Relaxed structures from a DFT study of an adatom of Ti on free-standing monolayer InSe

They can include metastable forms and reference structures, such as a clean host or a free molecule. Learned potentials proposed many of the starting structures, and made any amorphous part.

A slab (In72Se72Ti, charge +2, net moment 2 μB), relaxed in HSE06:
145
Lattice="24.2335 0 0 -12.1167 20.9868 0 0 0 21" pbc="T T F"
Se 12.116 16.292 7.222
Se -10.071 19.837 7.223
Se 10.07 19.836 7.222
Se 8.085 2.336 7.34
Se 12.117 2.333 7.344
Se 16.148 2.336 7.34
Se 0 2.393 7.255
Se 4.051 2.352 7.321
Se 20.182 2.352 7.322
Se -2.024 5.847 7.322
Se 2.024 5.847 7.323
Se 6.062 5.833 7.338
Se 10.099 5.829 7.344
Se 14.135 5.829 7.345
Se 18.171 5.833 7.339
Se -4.038 9.328 7.333
Se 0 9.333 7.329
Se 4.038 9.328 7.333
Se 8.077 9.322 7.339
Se 12.117 9.319 7.34
Se 16.157 9.322 7.339
Se -6.045 12.812 7.322
Se -2.015 12.823 7.329
Se 2.015 12.823 7.329
Se 6.045 12.813 7.323
Se 10.086 12.804 7.322
Se 14.147 12.805 7.322
Se -8.024 16.292 7.253
Se -4.021 16.318 7.322
Se 0 16.322 7.333
Se 4.022 16.318 7.322
Se 8.026 16.293 7.256
Se -6.035 19.822 7.321
Se -2.014 19.822 7.338
Se 2.015 19.822 7.339
Se 6.035 19.822 7.322
In -0.001 0.034 8.379
In -10.067 17.471 8.377
In 10.068 17.472 8.38
In 4.053 0.008 8.5
In 20.181 0.008 8.5
In 12.117 13.975 8.5
In 8.102 0.012 8.591
In 12.117 0.006 8.598
In 16.132 0.012 8.592
In -2.024 3.524 8.555
In 2.025 3.524 8.555
In 6.081 3.513 8.592
In 10.106 3.503 8.602
In 14.128 3.503 8.602
In 18.153 3.513 8.592
In -4.045 7.004 8.59
In 0 7.009 8.581
In 4.045 7.004 8.59
In 8.083 6.993 8.598
In 12.117 6.986 8.602
In 16.151 6.993 8.598
In -6.054 10.484 8.59
In -2.018 10.494 8.588
In 2.018 10.494 8.588
In 6.054 10.484 8.59
In 10.096 10.467 8.592
In 14.138 10.467 8.592
In -8.057 13.973 8.554
In -4.027 13.984 8.581
In 0 13.989 8.588
In 4.027 13.984 8.581
In 8.058 13.973 8.555
In -6.033 17.48 8.554
In -2.009 17.49 8.589
In 2.009 17.49 8.59
In 6.033 17.48 8.555
In -0.002 0.117 11.165
In -9.995 17.43 11.163
In 9.996 17.432 11.166
In 4.207 0.097 11.31
In 20.026 0.097 11.31
In 12.116 13.796 11.31
In 8.116 0.014 11.395
In 12.117 0.006 11.4
In 16.117 0.014 11.396
In -2.031 3.526 11.356
In 2.031 3.526 11.356
In 6.09 3.524 11.395
In 10.107 3.503 11.404
In 14.127 3.503 11.404
In 18.144 3.524 11.396
In -4.043 7.004 11.39
In 0 7.006 11.382
In 4.043 7.004 11.39
In 8.083 6.992 11.4
In 12.117 6.985 11.404
In 16.15 6.992 11.401
In -6.053 10.486 11.39
In -2.018 10.494 11.389
In 2.018 10.494 11.389
In 6.053 10.486 11.391
In 10.09 10.453 11.396
In 14.144 10.453 11.396
In -8.059 13.967 11.355
In -4.03 13.986 11.381
In 0 13.989 11.389
In 4.03 13.986 11.382
In 8.059 13.967 11.357
In -6.028 17.485 11.355
In -2.01 17.488 11.39
In 2.011 17.488 11.39
In 6.028 17.485 11.357
Se 12.118 16.395 12.491
Se -10.159 19.784 12.489
Se 10.16 19.785 12.495
Se 0 2.307 12.59
Se 4.034 2.337 12.638
Se 20.2 2.337 12.638
Se -2.017 5.823 12.639
Se 2.017 5.822 12.638
Se 0 9.325 12.646
Se -6.063 12.831 12.638
Se -2.021 12.826 12.646
Se 2.021 12.826 12.646
Se 6.063 12.831 12.639
Se 10.09 12.827 12.639
Se 14.144 12.828 12.638
Se -8.099 16.335 12.588
Se -4.046 16.324 12.638
Se 4.046 16.324 12.639
Se 8.099 16.335 12.59
Se -6.057 19.813 12.638
Se 6.057 19.814 12.639
Se 8.08 2.333 12.66
Se 12.117 2.331 12.663
Se 16.154 2.333 12.661
Se 6.055 5.835 12.659
Se 10.096 5.83 12.664
Se 14.137 5.83 12.664
Se 18.178 5.835 12.659
Se -4.037 9.329 12.65
Se 4.037 9.329 12.651
Se 8.072 9.327 12.659
Se 12.117 9.325 12.661
Se 16.162 9.327 12.659
Se 0 16.321 12.65
Se -2.016 19.816 12.658
Se 2.016 19.816 12.659
Ti 12.118 18.654 13.778

A slab (In72Se72Ti, charge +1, net moment 1 μB), relaxed in HSE06:
145
Lattice="24.2335 0 0 -12.1167 20.9868 0 0 0 21" pbc="T T F"
Se -10.001 19.765 7.496
Se 0.027 2.342 7.62
Se -8.057 16.297 7.643
Se -6.029 19.818 7.648
Se 10.09 19.785 7.592
Se 8.088 2.338 7.684
Se 12.134 2.334 7.7
Se 16.172 2.332 7.712
Se 20.243 2.309 7.748
Se 4.04 2.351 7.698
Se -2.01 5.841 7.704
Se 2.023 5.826 7.734
Se 6.07 5.831 7.68
Se 10.109 5.828 7.691
Se 14.147 5.823 7.705
Se 18.184 5.816 7.711
Se -4.034 9.33 7.684
Se 0.003 9.331 7.691
Se 4.039 9.329 7.677
Se 8.083 9.322 7.685
Se 12.124 9.316 7.688
Se 16.164 9.31 7.697
Se -6.053 12.816 7.673
Se -2.016 12.823 7.682
Se 2.02 12.824 7.685
Se 6.054 12.819 7.673
Se 10.101 12.81 7.672
Se 14.139 12.81 7.676
Se -4.027 16.317 7.664
Se 0.003 16.322 7.682
Se 4.035 16.318 7.685
Se 8.073 16.312 7.712
Se 12.108 16.307 7.679
Se -2.011 19.823 7.676
Se 2.018 19.818 7.684
Se 6.05 19.809 7.695
In -12.018 20.908 8.737
In 8.087 0.001 8.928
In -1.944 3.503 8.913
In 2.008 3.479 8.942
In 6.078 3.508 8.942
In 10.105 3.499 8.946
In 18.202 3.483 8.924
In -4.038 7.015 8.944
In 4.069 7.009 8.942
In 8.088 6.994 8.942
In -6.056 10.497 8.939
In -2.016 10.5 8.943
In 2.028 10.497 8.941
In 6.062 10.489 8.933
In 10.103 10.483 8.938
In 14.139 10.484 8.942
In -8.073 13.981 8.923
In -4.039 13.991 8.928
In 0 13.992 8.937
In 4.04 13.982 8.938
In 8.079 13.956 8.933
In 12.119 13.966 8.93
In -10.07 17.49 8.862
In -6.049 17.484 8.903
In -2.019 17.489 8.929
In 2.015 17.484 8.941
In 6.042 17.47 8.949
In 10.104 17.496 8.906
In 8.11 20.919 8.898
In -8.069 20.961 8.87
In -0.003 20.983 8.942
In 4.023 20.977 8.943
In 14.139 3.5 8.963
In 0.008 7.02 8.962
In 12.12 6.993 8.952
In 16.155 6.991 8.962
In 24.166 0.031 11.524
In 8.061 0.003 11.727
In 6.079 3.51 11.741
In 10.101 3.5 11.747
In 18.1 3.544 11.729
In -1.935 3.661 11.71
In 4.081 7.034 11.736
In 8.089 6.995 11.743
In -4.065 7.062 11.737
In -6.07 10.522 11.738
In -2.024 10.515 11.744
In 2.028 10.508 11.742
In 6.064 10.493 11.734
In 10.104 10.484 11.739
In 14.137 10.488 11.742
In 8.07 13.941 11.728
In -4.049 14.004 11.728
In -0.007 13.998 11.737
In 4.034 13.981 11.738
In 12.119 13.964 11.729
In 16.146 14.003 11.722
In 10.096 17.406 11.725
In -10.098 17.513 11.664
In -6.068 17.494 11.703
In -2.033 17.493 11.729
In 2.002 17.484 11.742
In 6.026 17.456 11.748
In 7.985 20.844 11.695
In -8.103 20.976 11.672
In -0.028 20.984 11.741
In 3.976 20.978 11.737
In 2.076 3.545 11.764
In 14.13 3.503 11.766
In 0.012 7.049 11.76
In 12.118 6.995 11.752
In 16.148 6.999 11.765
Se -10.181 19.863 12.878
Se 20.34 2.248 12.989
Se 4.049 2.308 12.975
Se 8.08 2.328 12.996
Se 12.12 2.326 13.006
Se 16.175 2.32 13.022
Se 6.069 5.833 13.004
Se 10.102 5.827 13.005
Se 14.139 5.829 13.021
Se 18.195 5.822 13.023
Se -2.054 5.925 13.015
Se 2.053 5.88 12.986
Se 4.047 9.347 13.004
Se 8.081 9.327 12.992
Se 12.122 9.326 13.003
Se 16.163 9.33 13.003
Se -4.055 9.368 13.007
Se 0.001 9.364 13.012
Se -6.073 12.85 12.989
Se -2.031 12.843 12.993
Se 2.013 12.834 12.996
Se 6.051 12.816 12.999
Se 10.101 12.817 12.996
Se 14.141 12.825 12.989
Se -8.103 16.35 12.952
Se -4.059 16.336 12.978
Se -0.017 16.328 12.993
Se 4.017 16.31 13.005
Se 8.064 16.28 12.971
Se 12.142 16.323 12.961
Se -6.096 19.828 12.955
Se -2.046 19.822 12.992
Se 1.983 19.817 13.006
Se 5.974 19.806 13.006
Se 9.744 19.597 13.32
Se 0.007 2.798 13.375
Ti 22.589 0.968 13.504

A slab (In72Se72Ti, charge +1, net moment 3 μB), relaxed in HSE06:
145
Lattice="24.2335 0 0 -12.1167 20.9868 0 0 0 21" pbc="T T F"
Se 0.001 2.388 7.126
Se -8.028 16.294 7.125
Se 8.03 16.295 7.128
Se 12.117 16.284 7.107
Se -10.063 19.841 7.108
Se 10.064 19.84 7.107
Se 4.05 2.339 7.203
Se 8.083 2.334 7.217
Se 12.118 2.334 7.219
Se 16.153 2.334 7.218
Se 20.186 2.338 7.206
Se -2.023 5.843 7.199
Se 2.025 5.843 7.199
Se 6.063 5.831 7.213
Se 10.1 5.829 7.219
Se 14.136 5.829 7.219
Se 18.173 5.83 7.214
Se -4.038 9.327 7.208
Se 0.001 9.332 7.203
Se 4.04 9.327 7.207
Se 8.08 9.324 7.214
Se 12.118 9.323 7.217
Se 16.156 9.324 7.214
Se -6.048 12.814 7.199
Se -2.015 12.823 7.203
Se 2.017 12.823 7.203
Se 6.05 12.814 7.199
Se 10.097 12.813 7.205
Se 14.138 12.813 7.204
Se -4.024 16.32 7.199
Se 0.001 16.323 7.208
Se 4.026 16.321 7.2
Se -6.046 19.826 7.203
Se -2.015 19.823 7.213
Se 2.018 19.823 7.214
Se 6.049 19.826 7.206
In 0 0.026 8.277
In -10.073 17.475 8.275
In 10.075 17.476 8.279
In 4.048 0.004 8.43
In 20.19 0.003 8.433
In -2.019 3.511 8.433
In 2.021 3.511 8.432
In -8.065 13.984 8.432
In 8.067 13.983 8.433
In 12.118 13.983 8.432
In -6.045 17.483 8.431
In 6.047 17.483 8.433
In 8.091 0.005 8.467
In 12.118 0.003 8.471
In 16.145 0.005 8.469
In 6.07 3.505 8.468
In 10.102 3.5 8.475
In 14.133 3.5 8.475
In 18.165 3.505 8.469
In -4.042 7 8.464
In 0.001 7.004 8.454
In 4.044 7.001 8.463
In 8.082 6.994 8.471
In 12.118 6.991 8.475
In 16.154 6.994 8.472
In -6.055 10.487 8.464
In -2.018 10.494 8.46
In 2.02 10.494 8.46
In 6.057 10.487 8.464
In 10.097 10.48 8.468
In 14.138 10.48 8.468
In -4.031 13.987 8.453
In 0.001 13.99 8.46
In 4.033 13.987 8.454
In -2.012 17.49 8.463
In 2.014 17.49 8.464
In -0.001 0.074 11.063
In -10.032 17.45 11.061
In 10.034 17.453 11.065
In 4.125 0.049 11.244
In 20.114 0.047 11.249
In -2.023 3.512 11.234
In 2.026 3.511 11.233
In 12.118 13.895 11.247
In -8.067 13.98 11.233
In 8.069 13.98 11.234
In -6.043 17.487 11.233
In 6.045 17.486 11.235
In 8.101 0.006 11.268
In 12.118 0.003 11.272
In 16.135 0.006 11.27
In 6.076 3.513 11.268
In 10.103 3.501 11.275
In 14.132 3.501 11.276
In 18.16 3.513 11.27
In -4.041 7 11.264
In 0.001 7.002 11.253
In 4.043 7 11.263
In 8.082 6.994 11.272
In 12.118 6.99 11.276
In 16.154 6.994 11.272
In -6.056 10.488 11.263
In -2.018 10.494 11.26
In 2.019 10.494 11.26
In 6.057 10.488 11.263
In 10.093 10.471 11.269
In 14.143 10.471 11.269
In -4.032 13.988 11.253
In 0.001 13.99 11.26
In 4.034 13.988 11.254
In -2.013 17.49 11.263
In 2.015 17.49 11.264
Se 12.119 16.397 12.358
Se -10.159 19.784 12.352
Se 10.164 19.783 12.363
Se 0.001 2.303 12.464
Se 4.035 2.345 12.516
Se 8.079 2.332 12.528
Se 12.118 2.331 12.532
Se 16.157 2.332 12.53
Se 20.202 2.345 12.517
Se -2.015 5.823 12.507
Se 2.017 5.822 12.506
Se 6.058 5.834 12.528
Se 10.097 5.83 12.532
Se 14.138 5.83 12.532
Se 18.178 5.834 12.528
Se -4.036 9.329 12.52
Se 0.001 9.326 12.515
Se 4.038 9.329 12.52
Se 8.074 9.326 12.528
Se 12.118 9.327 12.529
Se 16.162 9.326 12.528
Se -6.062 12.831 12.506
Se -2.02 12.826 12.515
Se 2.022 12.826 12.515
Se 6.064 12.831 12.507
Se 10.084 12.823 12.517
Se 14.152 12.823 12.516
Se -8.101 16.337 12.463
Se -4.046 16.324 12.506
Se 0.001 16.32 12.52
Se 4.047 16.323 12.507
Se 8.103 16.337 12.465
Se -6.048 19.809 12.516
Se -2.015 19.817 12.528
Se 2.017 19.817 12.528
Se 6.051 19.809 12.518
Ti 12.127 18.655 13.893

A slab (In72Se72Ti, net moment 2 μB), relaxed in HSE06:
145
Lattice="24.2335 0 0 -12.1167 20.9868 0 0 0 21" pbc="T T F"
Se -8.009 16.316 7.25
Se 12.077 16.314 7.218
Se 10.072 19.792 7.218
Se 16.162 2.338 7.342
Se 20.203 2.334 7.324
Se 0.028 2.394 7.253
Se -2.011 5.84 7.334
Se 2.04 5.823 7.349
Se 18.186 5.833 7.345
Se -4.035 9.329 7.345
Se 0.004 9.326 7.343
Se 8.078 9.32 7.348
Se 12.125 9.329 7.342
Se 16.164 9.335 7.345
Se -6.045 12.827 7.333
Se -2.018 12.829 7.342
Se 2.012 12.821 7.347
Se 6.041 12.81 7.334
Se 10.088 12.815 7.333
Se 14.141 12.831 7.323
Se -4.033 16.343 7.348
Se 4.017 16.316 7.334
Se 8.049 16.307 7.316
Se 2.014 19.825 7.349
Se 6.046 19.818 7.334
Se -10.024 19.864 7.282
Se 8.088 2.337 7.372
Se 12.123 2.338 7.364
Se 6.061 5.81 7.372
Se 10.106 5.831 7.364
Se 14.147 5.835 7.351
Se 4.039 9.311 7.359
Se -0.013 16.331 7.359
Se -2.035 19.833 7.372
Se 4.054 2.233 7.547
Se -6.136 19.883 7.543
In -0.009 0.025 8.422
In -10.08 17.468 8.419
In 12.115 14.024 8.518
In 10.093 17.487 8.511
In 8.107 20.969 8.519
In 12.113 0.004 8.613
In 16.149 0.008 8.595
In -1.988 3.495 8.563
In 2.012 3.505 8.632
In 10.104 3.501 8.624
In 14.147 3.504 8.606
In 18.187 3.498 8.59
In -4.023 6.998 8.598
In 0.015 6.991 8.594
In 4.044 6.982 8.625
In 8.079 6.99 8.613
In 12.128 7 8.606
In 16.168 7.002 8.6
In -6.048 10.505 8.598
In -2.014 10.496 8.595
In 2.019 10.488 8.603
In 6.056 10.482 8.601
In 10.101 10.483 8.594
In 14.143 10.503 8.589
In -8.065 14.02 8.56
In -4.035 14.006 8.593
In -0.005 13.993 8.603
In 4.029 13.986 8.595
In 8.059 13.977 8.575
In -6.056 17.48 8.628
In -2.028 17.5 8.624
In 2.009 17.492 8.601
In 6.037 17.48 8.576
In 8.089 0.027 8.663
In 6.089 3.495 8.665
In -8.194 20.918 8.906
In -10.217 17.766 11.193
In -11.933 20.747 11.198
In 20.189 0.026 11.327
In 12.135 13.969 11.327
In 10.015 17.44 11.319
In 12.14 0.005 11.413
In 16.167 0.007 11.393
In -1.934 3.43 11.36
In 2.026 3.473 11.427
In 10.121 3.511 11.425
In 14.161 3.508 11.405
In 18.201 3.499 11.39
In -4.011 6.983 11.397
In 0.014 6.984 11.394
In 4.041 6.977 11.426
In 8.095 7.013 11.413
In 12.138 7.011 11.405
In 16.176 7.007 11.399
In -6.055 10.524 11.397
In -2.017 10.495 11.394
In 2.016 10.486 11.402
In 6.053 10.481 11.4
In 10.109 10.498 11.393
In 14.151 10.514 11.389
In -4.042 14.009 11.393
In -0.008 13.991 11.402
In 4.029 13.986 11.395
In 8.055 13.966 11.372
In -8.095 14.099 11.357
In -6.076 17.507 11.423
In -2.035 17.5 11.426
In 2.007 17.49 11.4
In 6.026 17.481 11.372
In 8.134 0.035 11.451
In 6.116 3.53 11.453
In -8.174 20.932 11.802
Se 0.038 2.135 12.541
Se -8.23 16.456 12.536
Se 20.238 2.312 12.618
Se -1.994 5.775 12.623
Se 18.195 5.826 12.648
Se -4.039 9.328 12.642
Se -0.005 9.319 12.65
Se 16.163 9.346 12.648
Se -2.03 12.825 12.649
Se 6.05 12.816 12.648
Se -6.094 12.876 12.622
Se 10.114 12.854 12.617
Se 14.142 12.872 12.618
Se 4.027 16.32 12.649
Se 8.031 16.295 12.621
Se 6.094 19.821 12.616
Se 12.151 2.341 12.664
Se 16.186 2.335 12.651
Se 4.088 2.439 12.713
Se 8.128 2.361 12.72
Se 2.01 5.819 12.674
Se 14.159 5.842 12.656
Se 6.087 5.872 12.692
Se 10.123 5.854 12.664
Se 4.035 9.324 12.659
Se 8.093 9.352 12.658
Se 12.135 9.351 12.65
Se 2.014 12.822 12.652
Se -4.054 16.321 12.672
Se -0.005 16.322 12.658
Se 12.024 16.337 12.675
Se 10.067 19.732 12.677
Se -5.942 19.81 12.711
Se -1.969 19.824 12.691
Se 2.049 19.821 12.658
Ti 12.538 18.895 13.267
Se -9.643 20.087 13.782

A slab (In72Se72Ti, net moment 2 μB), relaxed in HSE06:
145
Lattice="24.2335 0 0 -12.1167 20.9868 0 0 0 21" pbc="T T F"
Se -10.002 19.766 7.481
Se 0.024 2.336 7.619
Se -8.055 16.296 7.626
Se -4.026 16.316 7.65
Se -6.029 19.818 7.634
Se 10.087 19.786 7.576
Se 4.039 2.349 7.688
Se 8.085 2.337 7.669
Se 12.132 2.334 7.689
Se 16.164 2.326 7.699
Se -2.01 5.832 7.712
Se 2.02 5.827 7.729
Se 6.067 5.831 7.666
Se 10.107 5.827 7.677
Se 14.147 5.823 7.693
Se 18.186 5.826 7.698
Se -4.034 9.329 7.676
Se 0.002 9.329 7.683
Se 4.036 9.329 7.664
Se 8.08 9.322 7.669
Se 12.123 9.316 7.672
Se 16.164 9.31 7.684
Se -6.052 12.815 7.659
Se -2.016 12.822 7.671
Se 2.018 12.824 7.673
Se 6.051 12.819 7.658
Se 10.099 12.81 7.653
Se 14.14 12.81 7.657
Se 0.002 16.322 7.669
Se 4.033 16.319 7.673
Se 8.066 16.31 7.693
Se 12.113 16.305 7.656
Se -2.012 19.823 7.664
Se 2.017 19.818 7.675
Se 6.054 19.814 7.695
Se 20.243 2.311 7.762
In -12.022 20.9 8.725
In -10.07 17.489 8.844
In 8.085 0.001 8.914
In -1.942 3.495 8.928
In 2.006 3.476 8.937
In 6.076 3.507 8.929
In 10.103 3.498 8.932
In 18.189 3.491 8.929
In -4.041 7.013 8.941
In 4.066 7.009 8.929
In 8.086 6.993 8.926
In 12.12 6.992 8.935
In -6.056 10.496 8.928
In -2.018 10.5 8.935
In 2.025 10.496 8.93
In 6.06 10.49 8.917
In 10.102 10.483 8.919
In 14.14 10.484 8.925
In -8.073 13.98 8.905
In -4.038 13.991 8.915
In -0.002 13.992 8.925
In 4.039 13.984 8.924
In 8.078 13.957 8.914
In 12.119 13.967 8.909
In -6.049 17.483 8.887
In -2.02 17.489 8.916
In 2.013 17.485 8.93
In 6.041 17.472 8.938
In 10.104 17.493 8.883
In 8.117 20.921 8.904
In -8.071 20.96 8.857
In -0.003 20.984 8.931
In 4.022 20.98 8.937
In 14.14 3.498 8.953
In 0.005 7.019 8.96
In 16.157 6.99 8.952
In 24.163 0.026 11.513
In -10.099 17.515 11.648
In 8.059 0.003 11.714
In 12.087 -0.002 11.732
In 6.077 3.509 11.729
In 10.098 3.498 11.735
In 18.123 3.531 11.747
In -1.928 3.651 11.73
In 4.081 7.036 11.725
In 8.087 6.996 11.728
In 12.117 6.995 11.737
In -4.07 7.06 11.736
In -6.072 10.522 11.728
In -2.025 10.516 11.737
In 2.026 10.508 11.733
In 6.063 10.495 11.72
In 10.102 10.485 11.721
In 14.136 10.491 11.728
In 8.07 13.944 11.71
In -4.049 14.004 11.716
In -0.008 13.999 11.726
In 4.034 13.984 11.726
In 12.12 13.964 11.71
In 16.145 14.004 11.705
In 10.103 17.412 11.706
In -6.068 17.494 11.688
In -2.034 17.493 11.717
In 2.002 17.486 11.733
In 6.028 17.46 11.738
In 7.998 20.847 11.707
In -8.109 20.975 11.661
In 3.977 20.984 11.733
In 2.07 3.54 11.763
In 14.127 3.5 11.758
In 0.009 7.048 11.759
In 16.149 7.003 11.757
Se -8.103 16.349 12.935
Se 12.145 16.319 12.941
Se -6.098 19.827 12.94
Se -10.181 19.859 12.872
Se 20.37 2.23 13.021
Se 4.054 2.305 12.964
Se 8.077 2.326 12.985
Se 12.11 2.324 12.997
Se 16.162 2.32 13.019
Se 6.069 5.834 12.991
Se 10.099 5.829 12.99
Se 14.135 5.831 13.005
Se 18.187 5.833 13.02
Se -2.056 5.93 13.016
Se 2.058 5.883 12.977
Se 8.08 9.329 12.977
Se 12.119 9.328 12.985
Se 16.158 9.339 12.994
Se -4.057 9.372 12.999
Se 0.002 9.368 13.006
Se 4.048 9.351 12.992
Se -2.032 12.847 12.982
Se 2.013 12.836 12.984
Se 6.052 12.818 12.984
Se 10.101 12.818 12.976
Se 14.14 12.828 12.974
Se -6.074 12.853 12.975
Se -4.06 16.336 12.965
Se -0.019 16.328 12.981
Se 4.018 16.31 12.994
Se 8.071 16.281 12.952
Se -2.049 19.821 12.979
Se 1.981 19.816 12.997
Se 5.973 19.804 13.002
Se 9.768 19.59 13.318
Se 0.023 2.801 13.399
Ti 22.619 0.96 13.519

A slab (In72Se72Ti), relaxed in HSE06:
145
Lattice="24.2335 0 0 -12.1167 20.9868 0 0 0 21" pbc="T T F"
Se 0.004 2.377 7.029
Se 20.185 2.38 7.017
Se -10.005 19.756 7.008
Se 5.964 19.755 7.008
Se -6.024 19.804 7.144
Se 1.981 19.803 7.142
Se 10.096 19.801 7.099
Se 4.048 2.344 7.16
Se 8.081 2.342 7.181
Se 12.11 2.342 7.181
Se 16.143 2.343 7.158
Se 2.033 5.844 7.196
Se 6.069 5.85 7.204
Se 14.123 5.85 7.203
Se 18.158 5.845 7.196
Se -2.021 5.854 7.154
Se 10.096 5.852 7.215
Se -4.047 9.334 7.193
Se 0.005 9.334 7.193
Se 4.057 9.343 7.227
Se 16.134 9.344 7.227
Se 8.086 9.356 7.247
Se 12.105 9.356 7.247
Se -6.071 12.819 7.209
Se -2.021 12.813 7.197
Se 2.03 12.819 7.209
Se -8.077 16.3 7.181
Se -4.035 16.303 7.177
Se -0.007 16.303 7.177
Se 4.035 16.3 7.179
Se -2.021 19.813 7.162
Se 6.09 12.86 7.251
Se 10.096 12.861 7.261
Se 14.101 12.861 7.251
Se 8.174 16.408 7.399
Se 12.017 16.411 7.405
In 20.103 0.001 8.193
In -12.029 20.982 8.201
In 22.209 3.479 8.318
In 1.989 3.476 8.366
In 6.063 3.506 8.433
In 10.096 3.508 8.445
In 14.129 3.506 8.432
In 18.203 3.475 8.361
In -4.039 7.001 8.429
In -0.002 7.001 8.43
In -4.042 13.982 8.448
In 0 13.982 8.448
In -10.063 17.519 8.444
In -6.057 17.478 8.419
In -2.021 17.483 8.425
In 2.015 17.479 8.418
In 6.022 17.516 8.441
In -8.073 20.959 8.352
In -4.031 20.984 8.419
In -0.01 20.984 8.419
In 4.03 20.958 8.351
In 4.051 7.005 8.466
In 8.08 7.015 8.477
In 12.112 7.015 8.477
In 16.14 7.006 8.465
In -2.021 10.487 8.451
In 2.021 10.494 8.465
In 6.066 10.524 8.495
In 10.096 10.533 8.511
In 14.125 10.525 8.495
In 18.171 10.494 8.465
In -8.081 13.996 8.476
In 4.04 13.996 8.475
In 8.096 14.027 8.543
In 12.096 14.028 8.545
In 10.092 17.709 8.756
In 8.111 20.775 10.96
In 12.087 20.766 10.97
In -2.027 3.518 11.126
In 4.035 20.952 11.149
In 2.015 3.416 11.178
In 18.178 3.414 11.174
In 6.057 3.496 11.232
In 10.096 3.502 11.245
In 14.136 3.496 11.231
In 0 6.977 11.226
In 20.192 6.977 11.226
In -4.039 13.979 11.248
In -0.002 13.979 11.247
In -10.062 17.499 11.244
In -6.051 17.479 11.22
In -2.02 17.483 11.224
In 2.01 17.48 11.219
In 6.023 17.501 11.241
In -8.073 20.953 11.151
In -4.033 20.981 11.216
In -0.005 20.981 11.216
In 4.031 6.971 11.265
In 8.075 7.005 11.277
In 12.117 7.005 11.276
In 16.16 6.971 11.264
In -2.021 10.471 11.252
In 2.016 10.482 11.263
In 6.056 10.512 11.296
In 10.096 10.531 11.313
In 14.135 10.513 11.296
In 18.176 10.482 11.263
In -8.077 13.992 11.275
In 4.037 13.994 11.274
In 8.099 14.049 11.335
In 12.094 14.05 11.336
In 10.097 17.968 11.669
Se 4.021 2.29 12.444
Se 16.172 2.289 12.441
Se -10.097 19.863 12.412
Se 6.064 19.866 12.406
Se -0.12 2.229 12.474
Se 20.306 2.229 12.482
Se 8.071 2.323 12.483
Se 12.122 2.323 12.482
Se 1.99 5.741 12.462
Se 18.201 5.739 12.46
Se -2.021 5.788 12.46
Se 6.053 5.812 12.514
Se 10.096 5.824 12.517
Se 14.139 5.811 12.514
Se -4.038 9.293 12.504
Se -0.003 9.293 12.504
Se 4.027 9.304 12.52
Se 8.073 9.331 12.542
Se 12.119 9.331 12.543
Se 16.165 9.304 12.52
Se -6.05 12.813 12.515
Se -2.02 12.805 12.5
Se 2.01 12.814 12.514
Se 6.053 12.847 12.549
Se 14.14 12.847 12.55
Se -8.051 16.331 12.51
Se -4.034 16.319 12.484
Se -0.006 16.319 12.484
Se 4.012 16.333 12.508
Se 8.053 16.41 12.527
Se 12.141 16.412 12.53
Se -6.058 19.822 12.451
Se -2.019 19.818 12.477
Se 2.021 19.823 12.451
Se 10.097 12.85 12.598
Ti 22.211 0.354 12.766
Se 10.088 19.388 13.992
